Relaxed structures from a DFT study of Ti(N(CH3)2)Cp adsorbed on Si-terminated TiSi(210) (axes b < c < a)

They can include metastable forms and reference structures, such as a clean host or a free molecule. Learned potentials proposed many of the starting structures, and made any amorphous part.

A slab (C7H11NSi32Ti33), relaxed in rev-vdW-DF2 with the first 36 atoms held:
84
Lattice="10.9641 0 0 -4.5495 8.8918 0 0 0 25" pbc="T T F"
Si -0.157 1.901 6
Si 4.657 3.206 6
Si -2.432 6.347 6
Si 2.382 7.652 6
Ti 2.087 3.151 6.142
Ti 6.984 4.295 6.142
Ti -0.188 7.597 6.142
Ti 4.709 8.741 6.142
Ti 1.447 0.019 6.636
Ti 6.344 1.162 6.636
Ti -0.828 4.465 6.636
Ti 4.069 5.608 6.636
Si 3.774 1.107 6.778
Si 8.588 2.413 6.778
Si 1.499 5.553 6.778
Si 6.313 6.859 6.778
Si 8.401 0.67 8.426
Si 2.251 1.975 8.426
Si 6.126 5.116 8.426
Si -0.024 6.421 8.426
Ti -0.319 1.92 8.568
Ti 4.578 3.064 8.568
Ti -2.594 6.366 8.568
Ti 2.303 7.51 8.568
Ti 7.73 3.234 9.062
Ti 1.663 4.377 9.062
Ti 5.455 7.68 9.062
Ti -0.612 8.823 9.062
Si 6.182 1.181 9.204
Si -0.907 4.322 9.204
Si 3.907 5.627 9.204
Si -3.182 8.768 9.204
Si -0.155 0.744 10.852
Si 3.72 3.885 10.852
Si -2.43 5.19 10.852
Si 1.445 8.331 10.852
Ti 8.238 0.663 11.015
Ti 2.169 1.827 11.033
Ti 5.957 5.156 11.023
Ti -0.106 6.275 11.034
Ti 5.324 1.993 11.51
Ti -0.727 3.14 11.485
Ti 3.052 6.462 11.498
Ti -3.03 7.59 11.514
Si 7.665 3.088 11.638
Si 1.521 4.362 11.606
Si -0.766 8.794 11.618
Si 5.354 7.58 11.684
Si 6.137 3.92 13.269
Ti -0.205 0.664 13.359
Ti 3.576 3.959 13.371
Ti -2.545 5.086 13.376
Ti 1.29 8.392 13.352
Si 1.319 2.749 13.504
Si -0.988 7.178 13.52
Si 3.899 8.414 13.535
Ti 2.899 0.817 13.748
Ti 0.656 5.291 13.735
Ti 5.595 6.294 13.887
Ti 7.838 1.973 13.997
Si -0.915 3.232 14.106
Si 2.903 6.345 14.132
Si 5.162 1.904 14.21
Si -3.225 7.659 14.191
Ti 6.372 3.761 15.716
H 5.18 6.71 16.021
N 7.721 2.175 16.163
H 6.302 0.576 16.311
H 3.492 4.63 16.442
C 5.433 5.752 16.517
H -1.726 3.588 16.694
C 7.183 0.969 16.832
H 9.737 1.884 16.808
C 4.499 4.72 16.843
H 7.95 0.172 16.863
C 8.894 2.581 16.967
C 6.62 5.515 17.278
H 7.513 6.136 17.253
C 5.121 3.835 17.751
H 6.896 1.2 17.879
H 8.649 2.57 18.045
C 6.425 4.334 18.031
H 4.682 2.925 18.154
H 7.146 3.882 18.705

A slab (C7H11NSi32Ti33, net moment 0.6 μB), relaxed in rev-vdW-DF2 with the first 36 atoms held:
84
Lattice="10.9641 0 0 -4.5495 8.8918 0 0 0 25" pbc="T T F"
Si -0.157 1.901 6
Si 4.657 3.206 6
Si -2.432 6.347 6
Si 2.382 7.652 6
Ti 2.087 3.151 6.142
Ti 6.984 4.295 6.142
Ti -0.188 7.597 6.142
Ti 4.709 8.741 6.142
Ti 1.447 0.019 6.636
Ti 6.344 1.162 6.636
Ti -0.828 4.465 6.636
Ti 4.069 5.608 6.636
Si 3.774 1.107 6.778
Si 8.588 2.413 6.778
Si 1.499 5.553 6.778
Si 6.313 6.859 6.778
Si 8.401 0.67 8.426
Si 2.251 1.975 8.426
Si 6.126 5.116 8.426
Si -0.024 6.421 8.426
Ti -0.319 1.92 8.568
Ti 4.578 3.064 8.568
Ti -2.594 6.366 8.568
Ti 2.303 7.51 8.568
Ti 7.73 3.234 9.062
Ti 1.663 4.377 9.062
Ti 5.455 7.68 9.062
Ti -0.612 8.823 9.062
Si 6.182 1.181 9.204
Si -0.907 4.322 9.204
Si 3.907 5.627 9.204
Si -3.182 8.768 9.204
Si -0.155 0.744 10.852
Si 3.72 3.885 10.852
Si -2.43 5.19 10.852
Si 1.445 8.331 10.852
Ti 2.175 1.818 11.025
Ti 5.95 5.14 11.027
Ti -0.106 6.275 11.041
Ti 8.235 0.685 11.056
Ti 5.33 2.007 11.544
Ti -0.752 3.141 11.508
Ti 3.055 6.446 11.535
Ti -3.01 7.593 11.507
Si 7.634 3.133 11.616
Si 1.504 4.357 11.606
Si -0.745 8.8 11.633
Si 5.365 7.564 11.681
Ti 3.567 3.911 13.277
Ti -2.475 5.08 13.346
Ti -0.212 0.64 13.355
Si 6.17 3.938 13.443
Ti 1.318 8.397 13.383
Si 1.291 2.717 13.464
Si -0.943 7.175 13.53
Si 3.912 8.37 13.532
Ti 2.957 0.857 13.77
Ti 7.865 1.917 13.767
Ti 0.683 5.254 13.774
Ti 5.609 6.338 14.004
Si -0.933 3.182 14.196
Si 2.964 6.265 14.23
Si -3.168 7.673 14.166
Si 5.245 1.911 14.291
Ti 4.187 4.385 15.797
N 5.673 5.842 16.104
H 6.901 4.104 16.287
H 7.778 5.642 16.411
H 2.417 1.869 16.495
H 1.109 4.203 16.457
H 4.589 7.634 16.475
C 6.831 5.132 16.678
C 2.765 2.796 16.95
C 2.078 4.032 16.926
C 5.431 7.064 16.892
H 6.326 7.712 16.885
C 3.965 2.971 17.691
C 2.845 4.982 17.655
H 6.761 5.086 17.781
H 2.583 6.025 17.813
H 4.713 2.205 17.884
H 5.199 6.817 17.945
C 4.004 4.319 18.14
H 4.784 4.763 18.752

A slab (C7H11NSi32Ti33), relaxed in rev-vdW-DF2 with the first 36 atoms held:
84
Lattice="10.9641 0 0 -4.5495 8.8918 0 0 0 25" pbc="T T F"
Si -0.157 1.901 6
Si 4.657 3.206 6
Si -2.432 6.347 6
Si 2.382 7.652 6
Ti 2.087 3.151 6.142
Ti 6.984 4.295 6.142
Ti -0.188 7.597 6.142
Ti 4.709 8.741 6.142
Ti 1.447 0.019 6.636
Ti 6.344 1.162 6.636
Ti -0.828 4.465 6.636
Ti 4.069 5.608 6.636
Si 3.774 1.107 6.778
Si 8.588 2.413 6.778
Si 1.499 5.553 6.778
Si 6.313 6.859 6.778
Si 8.401 0.67 8.426
Si 2.251 1.975 8.426
Si 6.126 5.116 8.426
Si -0.024 6.421 8.426
Ti -0.319 1.92 8.568
Ti 4.578 3.064 8.568
Ti -2.594 6.366 8.568
Ti 2.303 7.51 8.568
Ti 7.73 3.234 9.062
Ti 1.663 4.377 9.062
Ti 5.455 7.68 9.062
Ti -0.612 8.823 9.062
Si 6.182 1.181 9.204
Si -0.907 4.322 9.204
Si 3.907 5.627 9.204
Si -3.182 8.768 9.204
Si -0.155 0.744 10.852
Si 3.72 3.885 10.852
Si -2.43 5.19 10.852
Si 1.445 8.331 10.852
Ti 8.238 0.668 11.044
Ti 2.169 1.827 11.031
Ti 5.953 5.161 11.023
Ti -0.106 6.273 11.028
Ti 5.322 1.999 11.518
Ti -0.734 3.139 11.49
Ti 3.055 6.458 11.492
Ti -3.022 7.588 11.503
Si 7.65 3.103 11.62
Si 1.519 4.359 11.602
Si -0.762 8.799 11.616
Si 5.359 7.573 11.716
Si 6.141 3.93 13.29
Ti -0.198 0.653 13.362
Ti 3.574 3.946 13.354
Ti -2.519 5.073 13.371
Ti 1.302 8.398 13.353
Si 1.321 2.74 13.504
Si -0.978 7.178 13.51
Si 3.913 8.409 13.576
Ti 2.907 0.815 13.747
Ti 0.649 5.281 13.73
Ti 7.826 1.976 13.876
Ti 5.57 6.262 14.049
Si -0.906 3.21 14.117
Si 2.884 6.342 14.118
Si 5.182 1.883 14.221
Si -3.214 7.645 14.161
Ti 6.214 3.798 15.792
H 8.478 1.572 15.878
N 5.473 5.752 16.15
H 4.181 4.045 16.323
C 7.791 2.257 16.43
H 3.358 5.562 16.518
H -1.885 4.077 16.723
C 4.328 5.088 16.758
H 7.002 7.083 16.764
H 6.06 0.917 16.928
C 8.192 3.514 17
C 5.973 6.814 17.037
H 5.349 7.723 16.957
C 6.595 1.846 17.103
H 4.433 4.999 17.853
C 6.241 2.861 18.018
C 7.226 3.885 17.96
H 5.953 6.489 18.094
H 7.234 4.798 18.548
H 5.354 2.86 18.65

A slab (C7H11NSi32Ti33, net moment 0.6 μB), relaxed in rev-vdW-DF2 with the first 36 atoms held:
84
Lattice="10.9641 0 0 -4.5495 8.8918 0 0 0 25" pbc="T T F"
Si -0.157 1.901 6
Si 4.657 3.206 6
Si -2.432 6.347 6
Si 2.382 7.652 6
Ti 2.087 3.151 6.142
Ti 6.984 4.295 6.142
Ti -0.188 7.597 6.142
Ti 4.709 8.741 6.142
Ti 1.447 0.019 6.636
Ti 6.344 1.162 6.636
Ti -0.828 4.465 6.636
Ti 4.069 5.608 6.636
Si 3.774 1.107 6.778
Si 8.588 2.413 6.778
Si 1.499 5.553 6.778
Si 6.313 6.859 6.778
Si 8.401 0.67 8.426
Si 2.251 1.975 8.426
Si 6.126 5.116 8.426
Si -0.024 6.421 8.426
Ti -0.319 1.92 8.568
Ti 4.578 3.064 8.568
Ti -2.594 6.366 8.568
Ti 2.303 7.51 8.568
Ti 7.73 3.234 9.062
Ti 1.663 4.377 9.062
Ti 5.455 7.68 9.062
Ti -0.612 8.823 9.062
Si 6.182 1.181 9.204
Si -0.907 4.322 9.204
Si 3.907 5.627 9.204
Si -3.182 8.768 9.204
Si -0.155 0.744 10.852
Si 3.72 3.885 10.852
Si -2.43 5.19 10.852
Si 1.445 8.331 10.852
Ti 8.228 0.699 11.024
Ti 2.169 1.818 11.027
Ti 5.959 5.133 11.041
Ti -0.108 6.277 11.057
Ti 5.331 2.006 11.509
Ti -0.732 3.147 11.543
Ti 3.041 6.442 11.509
Ti -3.016 7.597 11.534
Si 7.638 3.138 11.634
Si 1.526 4.358 11.616
Si 5.347 7.562 11.606
Si -0.759 8.818 11.681
Ti -0.229 0.609 13.277
Ti 3.606 3.915 13.345
Si 1.323 2.7 13.442
Ti -2.455 5.052 13.383
Ti 1.327 8.347 13.356
Si 6.2 3.925 13.527
Si -0.957 7.171 13.538
Si 3.889 8.349 13.462
Ti 7.91 1.895 13.771
Ti 0.675 5.258 13.769
Ti 5.592 6.366 13.768
Ti 2.943 0.844 14.008
Si 5.303 1.833 14.168
Si 2.967 6.275 14.197
Si -3.224 7.64 14.231
Si -0.863 3.141 14.292
Ti 0.52 0.896 15.793
N 2.581 1.202 16.105
H 1.96 3.239 16.268
H 3.709 2.988 16.428
H 8.402 1.009 16.494
H 4.933 7.451 16.458
H -1.207 8.145 16.489
C 2.72 2.554 16.677
C 3.404 0.271 16.899
H 4.463 0.586 16.889
C 9.355 0.73 16.944
C 5.377 8.328 16.928
C -0.746 1.587 17.681
C 6.597 8.373 17.657
H 2.62 2.532 17.778
H -3.693 7.535 17.821
H -0.908 2.646 17.868
H 3.067 0.244 17.953
C 0.352 0.808 18.135
H 1.175 1.166 18.747

A slab (C7H11NSi32Ti33), relaxed in rev-vdW-DF2 with the first 36 atoms held:
84
Lattice="10.9641 0 0 -4.5495 8.8918 0 0 0 25" pbc="T T F"
Si -0.157 1.901 6
Si 4.657 3.206 6
Si -2.432 6.347 6
Si 2.382 7.652 6
Ti 2.087 3.151 6.142
Ti 6.984 4.295 6.142
Ti -0.188 7.597 6.142
Ti 4.709 8.741 6.142
Ti 1.447 0.019 6.636
Ti 6.344 1.162 6.636
Ti -0.828 4.465 6.636
Ti 4.069 5.608 6.636
Si 3.774 1.107 6.778
Si 8.588 2.413 6.778
Si 1.499 5.553 6.778
Si 6.313 6.859 6.778
Si 8.401 0.67 8.426
Si 2.251 1.975 8.426
Si 6.126 5.116 8.426
Si -0.024 6.421 8.426
Ti -0.319 1.92 8.568
Ti 4.578 3.064 8.568
Ti -2.594 6.366 8.568
Ti 2.303 7.51 8.568
Ti 7.73 3.234 9.062
Ti 1.663 4.377 9.062
Ti 5.455 7.68 9.062
Ti -0.612 8.823 9.062
Si 6.182 1.181 9.204
Si -0.907 4.322 9.204
Si 3.907 5.627 9.204
Si -3.182 8.768 9.204
Si -0.155 0.744 10.852
Si 3.72 3.885 10.852
Si -2.43 5.19 10.852
Si 1.445 8.331 10.852
Ti 8.228 0.68 11.018
Ti 2.177 1.822 11.041
Ti 5.958 5.134 11.039
Ti -0.096 6.265 11.035
Ti 5.321 1.994 11.501
Ti -0.732 3.135 11.481
Ti 3.043 6.455 11.524
Ti -3.03 7.594 11.521
Si 1.524 4.356 11.644
Si 5.349 7.58 11.635
Si -0.756 8.786 11.618
Si 7.639 3.1 11.672
Ti -0.148 0.593 13.346
Ti -2.465 5.064 13.303
Ti 3.617 3.944 13.359
Ti 1.315 8.376 13.351
Si 1.389 2.719 13.519
Si 6.177 3.937 13.475
Si -0.949 7.168 13.5
Si 3.91 8.422 13.521
Ti 2.951 0.799 13.767
Ti 0.648 5.27 13.834
Ti 5.61 6.364 13.786
Ti 7.866 2.026 14.051
Si -0.845 3.125 14.063
Si 5.211 1.849 14.158
Si 2.983 6.316 14.191
Si -3.173 7.606 14.222
Ti -2.042 4.299 15.871
H 0.898 5.666 16.001
N 7.786 2.583 16.16
H 8.922 0.82 16.417
H 5.725 3.053 16.517
H 6.784 4.442 16.47
C 0.009 5.301 16.551
H -1.211 7.166 16.722
C 6.746 3.368 16.811
H 7.202 0.671 16.89
C 8.077 1.346 16.89
C -1.029 6.141 17.038
H 0.561 3.184 17.054
C -0.103 4.032 17.201
H 8.35 1.554 17.942
H 6.844 3.352 17.91
C -1.8 5.395 17.96
C -1.226 4.093 18.063
H -2.678 5.754 18.493
H -1.58 3.29 18.705
